Relaxed structures from a DFT study of one Cu atom on free-standing monolayer 1T-HfSe2 with one Se vacancy in the upper face

They can include metastable forms and reference structures, such as a clean host or a free molecule. Learned potentials proposed many of the starting structures, and made any amorphous part.

A slab (CuHf16Se31, net moment 1 μB), relaxed in r2SCAN+rVV10:
48
Lattice="15.019 0 0 -7.5095 13.0068 0 0 0 17" pbc="T T F"
Cu 13.087 3.341 6.721
Se 11.033 2.167 6.822
Se 3.916 2.257 6.916
Se -1.882 5.616 6.93
Se 7.511 8.478 6.941
Se 0.02 2.045 6.99
Se 1.895 5.431 7.027
Se 7.503 2.191 7.098
Se 5.652 5.418 7.09
Se 9.378 5.412 7.054
Se -3.762 8.675 7.091
Se -0.005 8.693 7.068
Se 3.77 8.659 7.08
Se -1.87 11.937 7.069
Se 1.867 11.925 7.088
Se 5.7 11.944 7.129
Se -5.707 11.959 7.131
Hf 12.829 1.214 8.38
Hf 2.171 1.251 8.36
Hf 7.527 10.494 8.388
Hf -0.018 4.352 8.549
Hf 3.777 4.411 8.647
Hf 11.247 4.39 8.625
Hf 1.851 7.595 8.599
Hf -3.738 10.837 8.617
Hf -0.005 10.845 8.635
Hf 3.721 10.813 8.616
Hf 5.721 1.071 8.674
Hf 9.318 1.083 8.68
Hf 7.514 4.332 8.702
Hf 5.587 7.523 8.683
Hf 9.45 7.506 8.669
Hf -1.87 7.629 8.665
Se 11.314 0.03 10.126
Se 3.674 0.066 10.113
Se 1.842 3.177 10.074
Se 13.169 3.165 10.115
Se 5.7 9.795 10.126
Se 9.325 9.794 10.144
Se 5.617 3.258 10.22
Se 9.41 3.264 10.197
Se -3.723 6.488 10.246
Se -0.001 6.467 10.153
Se 3.725 6.501 10.246
Se 7.519 6.51 10.214
Se -1.902 9.773 10.216
Se 1.889 9.754 10.206
Se 7.519 -0.001 10.279

A slab (CuHf16Se31, net moment 1 μB), relaxed in r2SCAN+rVV10:
48
Lattice="15.019 0 0 -7.5095 13.0068 0 0 0 17" pbc="T T F"
Se -0.003 2.201 6.845
Se -5.607 11.908 6.847
Se 5.602 11.908 6.847
Se 3.85 2.225 6.906
Se 11.164 2.225 6.907
Se 7.508 8.56 6.908
Se -1.914 5.424 6.978
Se 1.908 5.423 6.977
Se -3.773 8.642 6.979
Se 3.768 8.643 6.979
Se -0.003 8.673 6.96
Se -1.862 11.953 6.98
Se 1.856 11.953 6.979
Se 7.507 2.189 7.054
Se 5.648 5.411 7.053
Se 9.366 5.412 7.054
Hf 1.952 1.13 8.274
Hf 13.062 1.131 8.276
Hf 7.508 10.75 8.278
Hf 0 4.343 8.47
Hf -1.873 7.593 8.534
Hf 1.869 7.594 8.533
Hf -3.752 10.835 8.471
Hf -0.001 10.83 8.533
Hf 3.751 10.838 8.472
Hf 5.644 1.073 8.585
Hf 9.368 1.073 8.585
Hf 3.753 4.355 8.581
Hf 11.264 4.355 8.583
Hf 5.614 7.578 8.584
Hf 9.399 7.577 8.587
Hf 7.509 4.332 8.67
Cu -0.003 0.004 9.856
Se 3.625 0.011 10.018
Se 11.388 0.011 10.019
Se 1.819 3.139 10.017
Se 13.195 3.14 10.018
Se 5.7 9.861 10.019
Se 9.314 9.863 10.02
Se -3.737 6.515 10.149
Se -0.002 6.472 10.069
Se 3.733 6.515 10.148
Se -1.908 9.772 10.071
Se 1.903 9.772 10.07
Se -0.003 12.985 10.149
Se 5.6 3.237 10.154
Se 9.413 3.237 10.155
Se 7.507 6.538 10.155

A slab (CuHf16Se31, net moment 1 μB), relaxed in r2SCAN+rVV10:
48
Lattice="15.019 0 0 -7.5095 13.0068 0 0 0 17" pbc="T T F"
Se 0 2.293 6.845
Se -5.526 11.86 6.832
Se 5.524 11.859 6.843
Se 3.856 2.226 6.897
Se 11.164 2.225 6.898
Se 7.509 8.551 6.899
Se 7.51 2.19 7.035
Se -1.917 5.432 6.985
Se 1.913 5.436 6.996
Se 5.652 5.407 7.017
Se 9.367 5.406 7.029
Se -3.761 8.628 6.994
Se 3.757 8.628 6.999
Se 0.001 8.668 6.993
Se -1.845 11.949 6.988
Se 1.846 11.951 6.983
Cu -7.508 13.004 7.467
Hf 2.075 1.212 8.402
Hf 12.941 1.204 8.398
Hf 7.501 10.601 8.404
Hf -0.005 4.363 8.479
Hf -3.739 10.831 8.468
Hf 3.729 10.83 8.475
Hf 5.672 1.077 8.583
Hf 9.344 1.076 8.587
Hf 3.775 4.38 8.585
Hf 11.246 4.377 8.587
Hf 5.604 7.546 8.586
Hf -1.862 7.604 8.561
Hf 1.858 7.601 8.562
Hf 9.412 7.552 8.584
Hf -0.005 10.817 8.561
Hf 7.51 4.333 8.657
Se 3.683 0.013 10.058
Se 11.333 0.016 10.062
Se 1.847 3.188 10.074
Se 13.163 3.186 10.068
Se -3.749 6.516 10.149
Se -0.005 6.474 10.103
Se 7.508 6.533 10.148
Se -1.912 9.778 10.117
Se 1.902 9.777 10.109
Se 5.67 9.815 10.072
Se 9.342 9.813 10.062
Se -0.006 13.001 10.148
Se 5.608 3.24 10.154
Se 9.404 3.243 10.168
Se 3.739 6.515 10.152

A slab (Hf16Se31), relaxed in r2SCAN+rVV10:
47
Lattice="15.019 0 0 -7.5095 13.0068 0 0 0 17" pbc="T T F"
Se 3.892 2.269 6.815
Se 11.054 2.268 6.819
Se 7.473 8.473 6.818
Se -0.036 2.096 7.024
Se 7.473 2.192 7.01
Se -1.927 5.424 6.986
Se 1.852 5.425 6.984
Se 5.615 5.408 7.01
Se 9.33 5.409 7.012
Se -3.795 8.659 6.985
Se -0.038 8.672 6.955
Se 3.718 8.659 6.983
Se -1.905 11.931 6.982
Se 1.829 11.932 6.983
Se -5.732 11.961 7.023
Se 5.657 11.96 7.02
Hf 2.14 1.258 8.254
Hf 12.807 1.254 8.257
Hf 7.47 10.498 8.255
Hf -0.037 4.35 8.514
Hf -1.907 7.592 8.529
Hf 1.831 7.592 8.529
Hf -3.78 10.833 8.511
Hf -0.039 10.829 8.528
Hf 3.701 10.831 8.51
Hf 5.674 1.075 8.579
Hf 9.272 1.075 8.581
Hf 7.473 4.337 8.634
Hf 3.749 4.41 8.581
Hf 11.197 4.408 8.582
Hf 5.548 7.526 8.579
Hf 9.397 7.527 8.583
Se 3.643 0.04 10.015
Se 11.304 0.038 10.015
Se 1.837 3.166 10.017
Se 13.11 3.164 10.018
Se 5.665 9.803 10.015
Se 9.276 9.806 10.017
Se 5.586 3.246 10.131
Se 9.358 3.246 10.133
Se -0.037 6.483 10.093
Se 7.471 6.515 10.132
Se -1.933 9.767 10.092
Se 1.858 9.767 10.091
Se 3.704 6.512 10.183
Se 11.241 6.512 10.185
Se -0.038 12.991 10.183
